Relaxed structures: InAs0.875Sb0.125/In0.25Al0.75As0.75Sb0.25 on InAs(001)

Each layer is strained to the substrate's lattice, and an alloy is one quasirandom cell.

A superlattice of the two layers (Al20As38In28Sb10), relaxed in r2SCAN:
96
Lattice="8.6069 0 0 0 8.6069 0 0 0 35.6423" pbc="T T T"
In 4.252 4.322 0.627
In 4.298 8.599 0.681
In 0.078 4.318 0.833
In 0.01 8.597 0.875
As 2.223 4.315 2.326
As 2.209 8.597 2.324
As 6.405 8.598 2.319
Sb 6.406 4.318 2.369
In 2.198 2.15 3.855
In 2.188 6.46 3.885
In 6.416 2.054 3.952
In 6.428 6.559 3.982
As 0.025 2.136 5.375
As 0.026 6.473 5.432
As 4.282 2.134 5.486
As 4.283 6.474 5.5
In 0.003 4.277 6.927
In 0.016 0.028 6.952
In 4.291 0.004 7.032
In 4.307 4.301 7.004
As 2.125 0.025 8.508
As 6.485 0.023 8.511
As 2.127 4.28 8.506
As 6.486 4.28 8.508
In 2.067 6.469 9.981
In 6.548 6.453 10.009
In 2.147 2.136 10.07
In 6.462 2.152 10.095
As 0.019 2.129 11.619
As 4.286 2.119 11.624
As 0.022 6.483 11.619
Sb 4.289 6.472 11.631
In 0.1 4.303 13.098
In 0.003 0.008 13.206
In 4.186 4.2 13.212
In 4.304 0.086 13.31
Sb 6.484 4.284 14.742
As 2.12 0.021 14.801
As 6.487 0.026 14.803
As 2.104 4.281 14.809
In 2.131 6.463 16.325
In 2.106 2.142 16.374
In 6.496 2.098 16.42
In 6.469 6.515 16.366
As 4.298 2.156 17.885
As 4.298 6.449 17.858
As 8.603 6.463 17.934
As -0.001 2.141 18.002
Al 4.376 8.595 19.127
Al 4.3 4.313 19.177
Al 8.598 4.32 19.256
Al 8.517 8.586 19.267
As 6.416 4.318 20.523
As 2.179 4.322 20.56
Sb 2.209 8.585 20.632
As 6.38 8.587 20.59
Al 6.335 2.189 21.86
Al 6.335 6.41 21.922
Al 2.273 2.273 21.978
Al 2.271 6.329 22.047
Sb 8.572 2.104 23.304
As 4.341 2.289 23.343
As 4.343 6.307 23.428
Sb 8.568 6.494 23.403
In 4.379 0.027 24.777
Al 8.479 0.039 24.933
Al 4.334 4.256 24.89
In 8.595 4.255 25.038
Sb 2.083 0.089 26.377
As 6.497 0.107 26.387
As 2.289 4.198 26.378
As 6.325 4.197 26.373
Al 6.436 2.185 27.795
In 6.442 6.429 27.79
Al 2.179 2.251 27.9
In 2.172 6.362 27.9
As 4.347 2.176 29.194
As 8.57 2.213 29.189
As 4.349 6.438 29.373
As 8.568 6.414 29.364
Al 4.409 0.041 30.516
Al 8.493 0.042 30.531
Al 4.341 4.27 30.608
Al 8.571 4.274 30.662
Sb 2.166 0.024 31.911
As 2.189 4.282 31.932
As 6.427 0.027 31.956
As 6.421 4.281 31.995
Al 6.357 2.155 33.335
Al 2.259 6.367 33.318
Al 6.356 6.455 33.29
Al 2.258 2.243 33.367
As 4.308 2.149 34.745
Sb 0.004 6.46 34.733
As 4.306 6.466 34.705
Sb 0.003 2.152 34.774
